Relaxed structures from a DFT study of a vacancy of N in GaN (P63mc)

They can include metastable forms and reference structures, such as a clean host or a free molecule. Learned potentials proposed many of the starting structures, and made any amorphous part.

A periodic cell (Ga150N149, charge +3), relaxed in r2SCAN:
299
Lattice="15.919 0 0 -7.9595 13.7863 0 0 0 15.5531" pbc="T T T"
N 6.377 1.848 1.944
N 9.54 1.848 1.944
N 3.191 1.852 1.945
N 12.726 1.852 1.945
N -1.609 4.596 1.945
N 1.606 4.596 1.945
N 7.958 4.599 1.949
N -3.199 7.357 1.944
N 3.196 7.357 1.944
N 6.369 7.351 1.949
N 9.547 7.351 1.949
N -4.781 10.096 1.944
N -1.595 10.109 1.95
N 1.593 10.109 1.95
N 4.778 10.096 1.944
N -6.376 12.854 1.945
N -0.001 12.87 1.95
N 6.374 12.854 1.945
N 4.771 4.594 1.953
N 11.145 4.594 1.953
N -0.001 7.349 1.954
N 7.958 10.114 1.953
N -3.188 12.869 1.953
N 3.185 12.869 1.953
Ga 4.842 0.911 2.599
Ga 7.958 0.917 2.593
Ga 11.074 0.911 2.599
Ga 3.205 3.689 2.62
Ga 6.374 3.685 2.595
Ga 9.542 3.685 2.595
Ga 12.711 3.689 2.62
Ga 4.786 6.436 2.595
Ga 7.958 6.434 2.593
Ga 11.13 6.436 2.595
Ga -1.62 6.496 2.599
Ga 1.617 6.496 2.599
Ga -3.183 9.192 2.593
Ga -0.001 9.202 2.593
Ga 3.18 9.192 2.593
Ga 6.37 9.18 2.595
Ga 9.546 9.18 2.595
Ga -4.736 11.894 2.599
Ga -1.583 11.943 2.593
Ga 1.581 11.943 2.593
Ga 4.734 11.894 2.599
Ga 7.958 11.922 2.62
Ga 1.93 0.723 2.726
Ga 13.986 0.723 2.726
Ga -0.001 4.069 2.726
N 4.771 0.921 4.544
N 7.958 0.918 4.542
N 11.145 0.921 4.544
N 6.367 3.676 4.544
N 9.55 3.676 4.544
N -1.593 6.43 4.544
N 1.59 6.43 4.544
N 4.774 6.434 4.544
N 7.958 6.434 4.544
N 11.142 6.434 4.544
N -3.184 9.191 4.542
N -0.001 9.19 4.542
N 3.182 9.191 4.542
N 6.365 9.191 4.544
N 9.551 9.191 4.544
N -1.594 11.949 4.542
N 1.591 11.949 4.542
N -4.78 11.95 4.544
N 4.777 11.95 4.544
N 1.596 0.916 4.559
N 14.32 0.916 4.559
N -0.001 3.683 4.559
N 3.184 3.677 4.557
N 12.732 3.677 4.557
N 7.958 11.947 4.557
Ga -0.001 1.838 5.189
Ga 6.376 1.843 5.193
Ga 9.541 1.843 5.193
Ga 3.216 1.859 5.227
Ga 12.7 1.859 5.227
Ga -1.628 4.614 5.227
Ga 1.625 4.614 5.227
Ga 4.791 4.605 5.195
Ga 7.958 4.599 5.189
Ga 11.125 4.605 5.195
Ga -3.194 7.359 5.193
Ga -0.001 7.361 5.194
Ga 3.191 7.359 5.193
Ga 6.369 7.351 5.189
Ga 9.547 7.351 5.189
Ga -4.776 10.1 5.193
Ga -1.592 10.111 5.188
Ga 1.59 10.111 5.188
Ga 4.773 10.1 5.193
Ga 7.958 10.091 5.195
Ga -6.37 12.828 5.227
Ga 6.367 12.828 5.227
Ga -3.178 12.863 5.194
Ga -0.001 12.866 5.188
Ga 3.175 12.863 5.194
N -0.001 1.838 7.125
N 6.366 1.839 7.138
N 9.551 1.839 7.138
N 4.775 4.596 7.14
N 7.958 4.596 7.137
N 11.141 4.596 7.14
N -3.185 7.352 7.138
N -0.001 7.353 7.138
N 3.182 7.352 7.138
N 6.366 7.353 7.137
N 9.55 7.353 7.137
N -4.778 10.111 7.138
N -1.594 10.11 7.136
N 1.591 10.11 7.136
N 4.775 10.111 7.138
N 7.958 10.109 7.14
N -3.185 12.868 7.138
N -0.001 12.868 7.136
N 3.183 12.868 7.138
N 3.181 1.838 7.155
N 12.735 1.838 7.155
N -1.593 4.595 7.155
N 1.59 4.595 7.155
N -6.369 12.868 7.155
N 6.367 12.868 7.155
Ga 1.591 0.919 7.793
Ga 4.785 0.914 7.786
Ga 7.958 0.917 7.78
Ga 11.131 0.914 7.786
Ga 14.325 0.919 7.793
Ga -0.001 3.677 7.793
Ga 3.193 3.682 7.792
Ga 6.37 3.677 7.782
Ga 9.546 3.677 7.782
Ga 12.724 3.682 7.793
Ga -1.594 6.446 7.786
Ga 1.591 6.446 7.786
Ga 4.777 6.437 7.782
Ga 7.958 6.434 7.779
Ga 11.139 6.437 7.782
Ga -3.183 9.192 7.78
Ga -0.001 9.195 7.779
Ga 3.181 9.192 7.78
Ga 6.365 9.187 7.782
Ga 9.551 9.187 7.782
Ga -4.767 11.942 7.786
Ga -1.59 11.946 7.779
Ga 1.587 11.946 7.779
Ga 4.764 11.942 7.786
Ga 7.958 11.936 7.793
N 1.588 0.921 9.747
N 4.778 0.917 9.733
N 7.958 0.919 9.73
N 11.139 0.917 9.733
N 14.329 0.921 9.747
N -0.001 3.673 9.747
N 3.186 3.678 9.736
N 6.367 3.676 9.731
N 9.55 3.676 9.731
N 12.731 3.678 9.737
N -1.593 6.438 9.733
N 1.59 6.438 9.733
N 4.774 6.434 9.731
N 7.958 6.434 9.729
N 11.142 6.434 9.731
N -3.185 9.191 9.73
N -0.001 9.192 9.729
N 3.182 9.191 9.73
N 6.366 9.191 9.731
N 9.551 9.191 9.731
N -4.774 11.947 9.733
N -1.593 11.948 9.729
N 1.59 11.948 9.729
N 4.771 11.947 9.733
N 7.958 11.944 9.737
Ga -0.001 1.838 10.379
Ga 3.195 1.842 10.361
Ga 6.371 1.84 10.368
Ga 9.545 1.84 10.369
Ga 12.721 1.842 10.361
Ga -1.603 4.605 10.361
Ga 1.6 4.605 10.361
Ga 4.783 4.6 10.37
Ga 7.958 4.598 10.368
Ga 11.134 4.6 10.37
Ga -3.189 7.356 10.369
Ga -0.001 7.359 10.37
Ga 3.186 7.356 10.369
Ga 6.368 7.352 10.368
Ga 9.548 7.352 10.368
Ga -4.776 10.105 10.369
Ga -1.593 10.111 10.367
Ga 1.59 10.111 10.367
Ga 4.773 10.105 10.369
Ga 7.958 10.101 10.37
Ga -6.365 12.855 10.361
Ga -3.18 12.864 10.37
Ga -0.001 12.867 10.367
Ga 3.177 12.864 10.37
Ga 6.363 12.855 10.361
N 3.197 1.843 12.32
N 6.369 1.84 12.322
N 9.547 1.84 12.322
N 12.719 1.843 12.32
N -1.605 4.606 12.32
N 1.602 4.606 12.32
N 4.777 4.597 12.324
N 7.958 4.597 12.321
N 11.139 4.597 12.324
N -3.188 7.354 12.322
N -0.001 7.354 12.324
N 3.186 7.354 12.322
N 6.367 7.352 12.321
N 9.549 7.352 12.321
N -4.777 10.106 12.322
N -1.593 10.11 12.321
N 1.59 10.11 12.321
N 4.775 10.107 12.322
N 7.958 10.107 12.324
N -6.366 12.852 12.32
N -3.184 12.867 12.324
N -0.001 12.867 12.321
N 3.181 12.867 12.324
N 6.363 12.852 12.32
N -0.001 1.838 12.379
Ga 1.637 0.892 12.897
Ga 14.279 0.892 12.897
Ga -0.001 3.73 12.897
Ga 4.792 0.915 12.955
Ga 7.958 0.917 12.954
Ga 11.125 0.915 12.955
Ga 3.194 3.683 12.952
Ga 6.371 3.679 12.957
Ga 9.545 3.679 12.957
Ga 12.722 3.683 12.953
Ga 4.779 6.437 12.957
Ga 7.958 6.434 12.957
Ga 11.138 6.437 12.957
Ga -1.598 6.451 12.955
Ga 1.595 6.451 12.955
Ga -3.183 9.192 12.954
Ga -0.001 9.196 12.956
Ga 3.18 9.192 12.954
Ga 6.366 9.186 12.957
Ga 9.55 9.186 12.957
Ga -4.765 11.936 12.955
Ga -1.589 11.946 12.956
Ga 1.586 11.946 12.956
Ga 4.762 11.936 12.955
Ga 7.958 11.935 12.952
N 1.612 0.907 14.913
N 4.776 0.918 14.915
N 7.958 0.917 14.91
N 11.141 0.918 14.915
N 14.304 0.907 14.913
N -0.001 3.701 14.913
N 3.182 3.676 14.917
N 6.366 3.677 14.913
N 9.55 3.677 14.913
N 12.734 3.676 14.917
N -1.593 6.435 14.915
N 1.59 6.435 14.915
N 4.775 6.433 14.913
N 7.958 6.434 14.911
N 11.141 6.433 14.913
N -3.183 9.192 14.91
N -0.001 9.192 14.913
N 3.181 9.192 14.91
N 6.367 9.191 14.913
N 9.549 9.191 14.913
N -4.775 11.948 14.915
N -1.593 11.948 14.913
N 1.59 11.948 14.913
N 4.773 11.948 14.915
N 7.958 11.949 14.917
Ga -0.001 1.838 15.063
Ga 3.206 1.848 15.532
Ga 6.375 1.842 15.54
Ga 9.541 1.842 15.54
Ga 12.711 1.848 15.532
Ga -1.613 4.611 15.532
Ga 1.611 4.611 15.532
Ga 4.785 4.602 15.549
Ga 7.958 4.599 15.548
Ga 11.131 4.602 15.549
Ga -3.193 7.358 15.54
Ga -0.001 7.361 15.545
Ga 3.19 7.358 15.54
Ga 6.37 7.351 15.548
Ga 9.547 7.351 15.548
Ga -4.776 10.1 15.54
Ga -1.593 10.11 15.547
Ga 1.59 10.11 15.547
Ga 4.774 10.1 15.54
Ga 7.958 10.097 15.549
Ga -6.366 12.842 15.532
Ga 6.363 12.842 15.532
Ga -3.178 12.863 15.545
Ga -0.001 12.867 15.547
Ga 3.175 12.863 15.545

A periodic cell (Ga150N149, charge +1), relaxed in r2SCAN:
299
Lattice="15.919 0 0 -7.9595 13.7863 0 0 0 15.5531" pbc="T T T"
Ga -0.001 1.837 0.001
Ga 3.183 1.838 0
Ga 6.367 1.84 0.001
Ga 9.55 1.84 0.001
Ga 12.735 1.838 0
Ga -1.59 4.592 0.004
Ga 1.588 4.591 0.004
Ga 4.777 4.595 0.001
Ga 7.959 4.596 0
Ga 11.141 4.595 0.001
Ga -3.192 7.349 0.007
Ga -0.001 7.345 0.007
Ga 3.19 7.349 0.007
Ga 6.368 7.351 0.001
Ga 9.549 7.351 0.001
Ga -4.778 10.115 0.004
Ga -1.599 10.114 0.007
Ga 1.598 10.114 0.007
Ga 4.777 10.115 0.004
Ga 7.959 10.111 0
Ga -6.37 12.868 0.001
Ga -3.189 12.867 0.004
Ga -0.001 12.876 0.007
Ga 3.188 12.867 0.004
Ga 6.368 12.868 0.001
N -0.001 7.365 1.943
N -1.582 10.104 1.943
N 1.581 10.104 1.943
N -0.001 1.84 1.953
N 3.183 1.838 1.952
N 6.367 1.838 1.953
N 9.551 1.838 1.953
N 12.734 1.838 1.952
N -1.591 4.599 1.952
N 1.59 4.599 1.952
N 4.775 4.596 1.953
N 7.959 4.596 1.953
N 11.143 4.596 1.953
N -3.185 7.352 1.953
N 3.184 7.352 1.953
N 6.367 7.353 1.953
N 9.551 7.353 1.953
N -4.772 10.109 1.952
N 4.771 10.109 1.952
N 7.959 10.11 1.952
N -6.367 12.867 1.953
N -3.182 12.864 1.952
N -0.001 12.868 1.953
N 3.181 12.864 1.952
N 6.366 12.867 1.953
Ga 1.591 0.919 2.593
Ga 4.775 0.921 2.594
Ga 7.959 0.924 2.596
Ga 11.142 0.921 2.594
Ga 14.327 0.919 2.593
Ga -0.001 3.675 2.596
Ga 3.185 3.676 2.594
Ga 6.368 3.677 2.593
Ga 9.55 3.677 2.593
Ga 12.733 3.676 2.594
Ga -1.599 6.432 2.595
Ga 1.598 6.432 2.595
Ga 4.779 6.431 2.596
Ga 7.959 6.433 2.593
Ga 11.138 6.431 2.596
Ga -3.189 9.186 2.595
Ga -0.001 9.191 2.611
Ga 3.188 9.186 2.595
Ga 6.368 9.19 2.594
Ga 9.549 9.19 2.594
Ga -4.778 11.949 2.596
Ga 4.776 11.949 2.596
Ga 7.959 11.948 2.593
Ga -1.591 11.955 2.595
Ga 1.589 11.955 2.595
N 1.591 0.919 4.545
N 4.775 0.918 4.545
N 7.959 0.918 4.546
N 11.142 0.918 4.545
N 14.326 0.919 4.545
N -0.001 3.677 4.546
N 3.182 3.677 4.545
N 6.367 3.676 4.545
N 9.551 3.676 4.545
N 12.735 3.677 4.545
N -1.59 6.436 4.544
N 1.589 6.436 4.544
N 4.774 6.434 4.546
N 7.959 6.434 4.545
N 11.144 6.434 4.546
N -3.181 9.192 4.544
N 3.18 9.192 4.544
N 6.366 9.191 4.545
N 9.552 9.191 4.545
N -4.776 11.948 4.546
N -1.592 11.945 4.544
N 1.59 11.945 4.544
N 4.774 11.948 4.546
N 7.959 11.948 4.545
N -0.001 9.191 4.552
Ga -0.001 1.837 5.185
Ga 3.183 1.838 5.185
Ga 6.366 1.839 5.185
Ga 9.551 1.839 5.185
Ga 12.735 1.838 5.185
Ga -1.593 4.594 5.186
Ga 1.591 4.594 5.186
Ga 4.775 4.595 5.185
Ga 7.959 4.596 5.185
Ga 11.142 4.595 5.185
Ga -3.185 7.352 5.186
Ga -0.001 7.351 5.191
Ga 3.184 7.352 5.186
Ga 6.368 7.353 5.185
Ga 9.55 7.353 5.185
Ga -4.777 10.111 5.186
Ga -1.594 10.111 5.191
Ga 1.593 10.111 5.192
Ga 4.776 10.111 5.186
Ga 7.959 10.111 5.185
Ga -6.369 12.868 5.185
Ga -3.186 12.868 5.186
Ga -0.001 12.868 5.186
Ga 3.184 12.868 5.186
Ga 6.368 12.868 5.185
N -0.001 1.839 7.138
N 3.183 1.838 7.138
N 6.367 1.838 7.138
N 9.551 1.838 7.138
N 12.735 1.838 7.138
N -1.592 4.597 7.139
N 1.591 4.597 7.139
N 4.775 4.596 7.138
N 7.959 4.596 7.137
N 11.143 4.596 7.138
N -3.183 7.354 7.14
N -0.001 7.353 7.143
N 3.182 7.354 7.14
N 6.367 7.353 7.138
N 9.551 7.353 7.138
N -4.775 10.109 7.139
N -1.592 10.11 7.143
N 1.591 10.11 7.143
N 4.774 10.109 7.139
N 7.959 10.11 7.138
N -6.368 12.867 7.138
N -3.183 12.867 7.139
N -0.001 12.866 7.14
N 3.182 12.867 7.139
N 6.367 12.867 7.138
Ga 1.591 0.919 7.776
Ga 4.775 0.92 7.776
Ga 7.959 0.921 7.776
Ga 11.143 0.92 7.776
Ga 14.326 0.919 7.776
Ga -0.001 3.675 7.776
Ga 3.184 3.676 7.776
Ga 6.367 3.677 7.776
Ga 9.55 3.677 7.776
Ga 12.734 3.676 7.776
Ga -1.594 6.432 7.778
Ga 1.592 6.432 7.778
Ga 4.777 6.433 7.776
Ga 7.959 6.433 7.776
Ga 11.141 6.433 7.776
Ga -3.186 9.191 7.778
Ga -0.001 9.191 7.777
Ga 3.185 9.191 7.778
Ga 6.368 9.191 7.776
Ga 9.55 9.191 7.776
Ga -4.777 11.949 7.776
Ga 4.776 11.949 7.776
Ga 7.959 11.948 7.776
Ga -1.593 11.95 7.778
Ga 1.592 11.95 7.778
N 1.591 0.919 9.73
N 4.775 0.919 9.73
N 7.959 0.919 9.73
N 11.142 0.919 9.73
N 14.326 0.919 9.73
N -0.001 3.677 9.731
N 3.183 3.677 9.73
N 6.367 3.676 9.729
N 9.551 3.676 9.729
N 12.735 3.677 9.73
N -1.592 6.435 9.736
N 1.59 6.435 9.736
N 4.775 6.434 9.73
N 7.959 6.434 9.729
N 11.143 6.434 9.73
N -3.183 9.191 9.736
N -0.001 9.191 9.739
N 3.182 9.191 9.736
N 6.367 9.191 9.73
N 9.551 9.191 9.73
N -4.776 11.948 9.731
N -1.592 11.947 9.736
N 1.591 11.947 9.736
N 4.775 11.948 9.731
N 7.959 11.948 9.73
Ga -0.001 1.837 10.367
Ga 3.183 1.838 10.367
Ga 6.367 1.84 10.367
Ga 9.551 1.84 10.367
Ga 12.735 1.838 10.367
Ga -1.593 4.592 10.367
Ga 1.592 4.592 10.367
Ga 4.776 4.595 10.367
Ga 7.959 4.596 10.367
Ga 11.142 4.595 10.367
Ga -3.188 7.351 10.367
Ga -0.001 7.35 10.36
Ga 3.187 7.351 10.367
Ga 6.368 7.352 10.367
Ga 9.549 7.352 10.367
Ga -4.78 10.112 10.367
Ga -1.595 10.111 10.36
Ga 1.593 10.111 10.36
Ga 4.778 10.112 10.367
Ga 7.959 10.111 10.367
Ga -6.369 12.868 10.367
Ga -3.187 12.869 10.367
Ga -0.001 12.872 10.367
Ga 3.186 12.869 10.367
Ga 6.368 12.868 10.367
N -0.001 1.839 12.322
N 3.183 1.838 12.322
N 6.367 1.838 12.322
N 9.551 1.838 12.322
N 12.735 1.838 12.322
N -1.592 4.598 12.324
N 1.59 4.598 12.324
N 4.775 4.595 12.322
N 7.959 4.596 12.321
N 11.143 4.595 12.322
N -3.185 7.352 12.323
N -0.001 7.357 12.34
N 3.184 7.352 12.323
N 6.367 7.353 12.322
N 9.551 7.353 12.322
N -4.774 10.11 12.324
N -1.589 10.108 12.34
N 1.588 10.108 12.34
N 4.773 10.11 12.324
N 7.959 10.11 12.322
N -6.368 12.867 12.322
N -3.183 12.865 12.324
N -0.001 12.868 12.323
N 3.182 12.865 12.324
N 6.366 12.867 12.322
Ga -0.001 9.191 12.909
Ga 1.591 0.919 12.96
Ga 4.775 0.921 12.959
Ga 7.959 0.925 12.959
Ga 11.143 0.921 12.959
Ga 14.327 0.919 12.96
Ga -0.001 3.674 12.96
Ga 3.185 3.675 12.959
Ga 6.368 3.677 12.959
Ga 9.55 3.677 12.959
Ga 12.733 3.675 12.959
Ga -1.602 6.429 12.957
Ga 1.601 6.429 12.957
Ga 4.78 6.431 12.959
Ga 7.959 6.433 12.959
Ga 11.138 6.431 12.959
Ga -3.193 9.185 12.957
Ga 3.192 9.185 12.957
Ga 6.369 9.19 12.959
Ga 9.549 9.19 12.959
Ga -4.778 11.949 12.96
Ga 4.777 11.949 12.96
Ga 7.959 11.948 12.96
Ga -1.592 11.959 12.957
Ga 1.59 11.959 12.957
N 1.592 0.92 14.914
N 4.778 0.914 14.914
N 7.959 0.917 14.913
N 11.139 0.914 14.914
N 14.326 0.92 14.914
N -0.001 3.68 14.914
N 3.181 3.682 14.914
N 6.367 3.676 14.913
N 9.551 3.676 14.913
N 12.737 3.682 14.914
N 4.773 6.435 14.913
N 7.959 6.434 14.913
N 11.145 6.435 14.913
N -1.586 6.453 14.913
N 1.584 6.453 14.913
N -3.164 9.187 14.913
N 3.163 9.187 14.913
N 6.361 9.19 14.914
N 9.557 9.19 14.914
N -4.773 11.946 14.914
N -1.579 11.933 14.913
N 1.578 11.933 14.913
N 4.772 11.946 14.914
N 7.959 11.947 14.914

A periodic cell (Ga150N149, net moment 1 μB), relaxed in r2SCAN:
299
Lattice="15.919 0 0 -7.9595 13.7863 0 0 0 15.5531" pbc="T T T"
Ga 9.55 1.837 0
Ga 12.734 1.837 0
Ga -1.594 4.596 0.003
Ga 1.59 4.598 -0.001
Ga 4.775 4.598 -0.001
Ga 7.959 4.596 0.003
Ga 11.142 4.594 0.005
Ga -3.186 7.357 0.009
Ga -0.002 7.355 0.006
Ga 3.182 7.354 0.003
Ga 6.367 7.355 0.006
Ga 9.551 7.357 0.009
Ga -1.596 10.111 0.003
Ga 1.59 10.11 0.005
Ga 4.775 10.11 0.005
Ga 7.961 10.111 0.003
Ga 3.182 12.866 0
N -0.005 1.847 1.947
N 3.182 1.846 1.943
N 6.37 1.847 1.947
N -4.777 10.126 1.947
N -6.381 12.882 1.935
N -3.174 12.882 1.935
N 9.551 1.84 1.953
N 12.733 1.84 1.954
N -1.597 4.602 1.956
N 1.589 4.601 1.953
N 4.776 4.601 1.953
N 7.962 4.602 1.956
N 11.142 4.598 1.957
N -3.189 7.366 1.965
N -0.004 7.359 1.959
N 3.182 7.357 1.957
N 6.368 7.359 1.959
N 9.553 7.366 1.965
N -1.601 10.112 1.96
N 1.587 10.11 1.959
N 4.777 10.11 1.959
N 7.966 10.112 1.96
N 0 12.869 1.951
N 3.182 12.867 1.954
N 6.365 12.869 1.951
Ga 1.588 0.931 2.581
Ga 4.776 0.931 2.581
Ga 7.958 0.921 2.59
Ga 11.142 0.919 2.592
Ga 14.326 0.921 2.59
Ga -0.004 3.683 2.591
Ga 3.182 3.683 2.588
Ga 6.369 3.683 2.591
Ga 9.55 3.678 2.594
Ga 12.734 3.678 2.594
Ga -1.597 6.441 2.596
Ga 1.589 6.439 2.595
Ga 4.776 6.439 2.595
Ga 7.962 6.441 2.596
Ga 11.142 6.436 2.597
Ga -3.2 9.207 2.608
Ga -0.009 9.196 2.601
Ga 3.182 9.194 2.597
Ga 6.374 9.196 2.601
Ga 9.565 9.207 2.608
Ga 1.59 11.95 2.594
Ga 4.775 11.95 2.594
Ga -4.777 11.975 2.55
Ga -1.594 11.952 2.589
Ga 7.959 11.952 2.589
N 1.585 0.945 4.533
N 4.78 0.945 4.533
N 7.957 0.919 4.544
N 11.142 0.917 4.546
N 14.327 0.919 4.544
N -0.006 3.688 4.544
N 3.182 3.689 4.542
N 6.371 3.688 4.544
N 9.55 3.675 4.547
N 12.734 3.675 4.547
N -1.602 6.445 4.549
N 1.587 6.442 4.548
N 4.778 6.442 4.548
N 7.967 6.445 4.549
N 11.142 6.431 4.548
N -1.595 11.949 4.543
N 1.589 11.948 4.547
N 4.776 11.948 4.547
N 7.96 11.949 4.543
N -4.777 12.028 4.481
N -3.221 9.217 4.577
N -0.018 9.199 4.558
N 3.182 9.196 4.552
N 6.383 9.199 4.558
N 9.586 9.217 4.577
Ga -0.006 1.85 5.181
Ga 6.371 1.85 5.181
Ga 9.55 1.836 5.184
Ga 12.734 1.836 5.184
Ga 3.182 1.851 5.175
Ga -1.599 4.603 5.186
Ga 1.588 4.603 5.183
Ga 4.777 4.603 5.183
Ga 7.963 4.603 5.186
Ga 11.142 4.593 5.187
Ga -3.197 7.363 5.189
Ga -0.008 7.358 5.188
Ga 3.182 7.357 5.187
Ga 6.373 7.358 5.188
Ga 9.562 7.363 5.189
Ga -1.618 10.114 5.204
Ga 1.583 10.111 5.189
Ga 4.782 10.111 5.189
Ga 7.983 10.114 5.204
Ga -4.777 10.231 5.234
Ga -6.377 12.895 5.16
Ga -3.177 12.895 5.16
Ga -0.004 12.866 5.183
Ga 3.182 12.865 5.185
Ga 6.369 12.866 5.183
N -0.001 1.837 7.135
N 3.182 1.844 7.129
N 6.366 1.837 7.135
N 9.547 1.824 7.138
N 12.737 1.824 7.138
N -1.594 4.588 7.139
N 1.589 4.599 7.137
N 4.776 4.599 7.137
N 7.959 4.588 7.139
N 11.142 4.571 7.139
N -3.19 7.319 7.137
N 9.555 7.319 7.137
N -0.008 7.351 7.141
N 3.182 7.353 7.14
N 6.373 7.351 7.141
N 1.57 10.101 7.143
N 4.795 10.101 7.143
N -6.376 12.877 7.114
N -3.178 12.877 7.114
N -0.011 12.851 7.137
N 3.183 12.855 7.139
N 6.376 12.851 7.137
N -1.682 10.084 7.16
N 8.047 10.084 7.16
Ga -4.777 11.895 7.645
Ga 1.596 0.922 7.77
Ga 4.769 0.922 7.77
Ga 7.953 0.907 7.774
Ga 11.142 0.909 7.776
Ga 14.331 0.907 7.774
Ga 0 3.674 7.776
Ga 3.182 3.681 7.773
Ga 6.365 3.674 7.776
Ga 9.547 3.662 7.778
Ga 12.737 3.662 7.778
Ga -1.592 6.425 7.782
Ga 1.589 6.437 7.779
Ga 4.776 6.437 7.779
Ga 7.957 6.425 7.782
Ga 11.142 6.404 7.782
Ga -3.319 9.143 7.822
Ga 9.683 9.142 7.822
Ga -0.041 9.186 7.782
Ga 3.182 9.191 7.777
Ga 6.406 9.186 7.781
Ga -1.61 11.933 7.773
Ga 1.585 11.941 7.778
Ga 4.78 11.941 7.778
Ga 7.975 11.933 7.773
N -4.777 11.907 9.647
N 1.595 0.91 9.721
N 4.77 0.91 9.721
N 7.956 0.912 9.727
N 11.142 0.912 9.73
N 14.328 0.912 9.727
N 0.001 3.67 9.729
N 3.182 3.674 9.727
N 6.364 3.67 9.729
N 9.548 3.667 9.732
N 12.735 3.667 9.732
N -1.593 6.424 9.735
N 1.59 6.432 9.732
N 4.775 6.432 9.732
N 7.958 6.424 9.735
N 11.142 6.419 9.737
N -0.004 9.186 9.732
N 3.182 9.189 9.73
N 6.369 9.186 9.732
N -1.593 11.94 9.725
N 1.589 11.943 9.73
N 4.776 11.943 9.731
N 7.958 11.939 9.725
N -3.18 9.175 9.773
N 9.545 9.174 9.773
Ga -6.357 12.848 10.335
Ga -3.197 12.848 10.335
Ga 0.001 1.83 10.364
Ga 3.182 1.835 10.362
Ga 6.363 1.83 10.364
Ga 9.549 1.829 10.368
Ga 12.735 1.829 10.368
Ga -1.592 4.586 10.371
Ga 1.591 4.593 10.368
Ga 4.774 4.593 10.368
Ga 7.956 4.586 10.371
Ga 11.142 4.582 10.374
Ga -3.186 7.333 10.385
Ga -0.003 7.348 10.373
Ga 6.368 7.348 10.373
Ga 9.551 7.333 10.385
Ga 3.182 7.351 10.37
Ga -4.777 10.097 10.379
Ga -1.591 10.105 10.374
Ga 1.589 10.105 10.368
Ga 4.776 10.105 10.368
Ga 7.956 10.105 10.374
Ga -0.005 12.862 10.366
Ga 3.182 12.861 10.369
Ga 6.369 12.862 10.366
N -0.001 1.835 12.317
N 3.182 1.838 12.314
N 6.366 1.835 12.317
N 9.55 1.833 12.322
N 12.734 1.833 12.322
N -1.593 4.592 12.325
N 1.59 4.595 12.321
N 4.775 4.595 12.321
N 7.958 4.592 12.325
N 11.142 4.589 12.327
N -3.186 7.344 12.336
N 9.551 7.344 12.336
N -0.003 7.351 12.327
N 3.182 7.351 12.324
N 6.368 7.35 12.327
N -4.777 10.11 12.329
N -1.591 10.107 12.327
N 1.59 10.106 12.322
N 4.775 10.106 12.322
N 7.956 10.107 12.327
N -6.363 12.86 12.298
N -3.191 12.86 12.298
N -0.002 12.864 12.319
N 3.182 12.863 12.322
N 6.367 12.864 12.319
Ga 1.592 0.914 12.945
Ga 4.773 0.914 12.945
Ga 7.957 0.915 12.958
Ga 11.142 0.915 12.961
Ga 14.327 0.915 12.958
Ga 0 3.673 12.96
Ga 3.182 3.676 12.958
Ga 6.365 3.673 12.959
Ga 9.549 3.671 12.963
Ga 12.735 3.671 12.963
Ga -1.592 6.429 12.969
Ga 1.591 6.433 12.963
Ga 4.774 6.433 12.963
Ga 7.957 6.429 12.969
Ga 11.142 6.426 12.974
Ga -3.184 9.187 12.962
Ga -0.001 9.189 12.966
Ga 3.182 9.19 12.963
Ga 6.366 9.189 12.966
Ga 9.549 9.187 12.962
Ga -4.777 11.947 12.958
Ga -1.597 11.946 12.952
Ga 1.589 11.945 12.96
Ga 4.776 11.945 12.96
Ga 7.962 11.946 12.952
N 1.59 0.923 14.9
N 4.775 0.923 14.9
N 7.958 0.919 14.911
N 11.142 0.918 14.914
N 14.326 0.919 14.911
N -0.002 3.679 14.913
N 3.182 3.68 14.911
N 6.367 3.679 14.913
N 9.55 3.676 14.917
N 12.734 3.676 14.917
N -1.594 6.435 14.922
N 1.59 6.436 14.917
N 4.775 6.436 14.917
N 7.959 6.435 14.922
N 11.142 6.434 14.927
N -3.186 9.192 14.915
N -0.003 9.192 14.92
N 3.182 9.192 14.918
N 6.368 9.192 14.92
N 9.551 9.192 14.915
N -1.593 11.948 14.907
N 1.59 11.947 14.914
N 4.775 11.947 14.914
N 7.958 11.948 14.907
N -4.777 11.953 14.91
Ga -0.002 1.84 15.547
Ga 3.182 1.84 15.542
Ga 6.367 1.84 15.547
Ga -4.777 10.113 15.548
Ga -6.374 12.874 15.54
Ga -3.18 12.874 15.54
Ga -0.002 12.867 15.55
Ga 6.367 12.867 15.55
